Relaxed point defects in SeTe4Zn5 (I-4)

Each is one defect in a periodic cell, named by the atoms that it adds and removes. Nearby atoms may have rearranged, and its site needn't be the most stable one. Unless it was free, the lattice is the bulk crystal's, which may come from another functional.

One Se vacancy (Se5Te24Zn30), relaxed in r2SCAN+rVV10:
59
Lattice="9.4723 0 5.9914 -4.7362 -4.7362 8.9871 14.2085 -4.7362 -14.9785" pbc="T T T"
Zn 18.9 -4.799 -10.607
Zn 13.341 -6.579 -10.384
Se 14.203 -4.76 -8.962
Zn 16.02 -5.663 -7.55
Zn 12.35 -3.938 -7.543
Zn 10.307 -8.279 -7.114
Te 15.167 -7.575 -5.97
Te 11.337 -5.894 -6.037
Te 7.551 -3.79 -6.005
Te 20.822 -5.75 -5.934
Te 17.027 -3.832 -5.931
Zn 9.523 -4.727 -4.556
Zn 13.273 -6.577 -4.397
Zn 18.913 -4.827 -4.359
Zn 5.641 -2.926 -4.415
Zn 15.101 -2.926 -4.382
Te 12.184 -8.614 -3.133
Te 8.538 -6.615 -2.965
Se 14.214 -4.774 -2.997
Se 4.745 -4.748 -3.001
Te 10.461 -2.787 -3.026
Te 18.077 -6.817 -2.84
Zn 16.065 -5.657 -1.613
Zn 12.405 -3.852 -1.592
Zn 6.536 -5.619 -1.543
Zn 8.583 -1.793 -1.453
Zn 10.407 -7.721 -1.41
Te 15.03 -7.542 -0.068
Te 5.689 -7.564 0.026
Te 11.353 -5.693 0.006
Te 7.52 -3.73 0.005
Te 3.767 -1.895 0.022
Te 13.271 -1.929 -0.029
Zn 1.475 -0.738 0.89
Zn 9.42 -4.73 1.53
Zn 13.236 -6.557 1.627
Zn 3.83 -6.529 1.591
Zn 16.637 -8.357 1.743
Zn 5.659 -2.849 1.658
Te 0.935 -2.671 2.852
Te 8.493 -6.708 3.001
Se 4.742 -4.705 2.996
Te 10.431 -2.788 3.027
Te 6.813 -0.943 3.111
Zn 2.875 -3.763 4.313
Zn 6.593 -5.542 4.416
Zn 12.428 -3.815 4.406
Zn 8.977 -1.398 4.844
Te 1.94 -5.661 5.926
Te 7.647 -3.612 5.933
Te 11.398 -5.675 5.989
Te -1.942 -3.818 6.007
Te 3.763 -1.924 5.969
Zn 0.022 -4.762 7.464
Zn 9.455 -4.701 7.485
Zn 5.651 -2.957 7.506
Se 4.754 -4.735 8.964
Zn 6.571 -5.662 10.376
Zn 2.936 -3.838 10.415
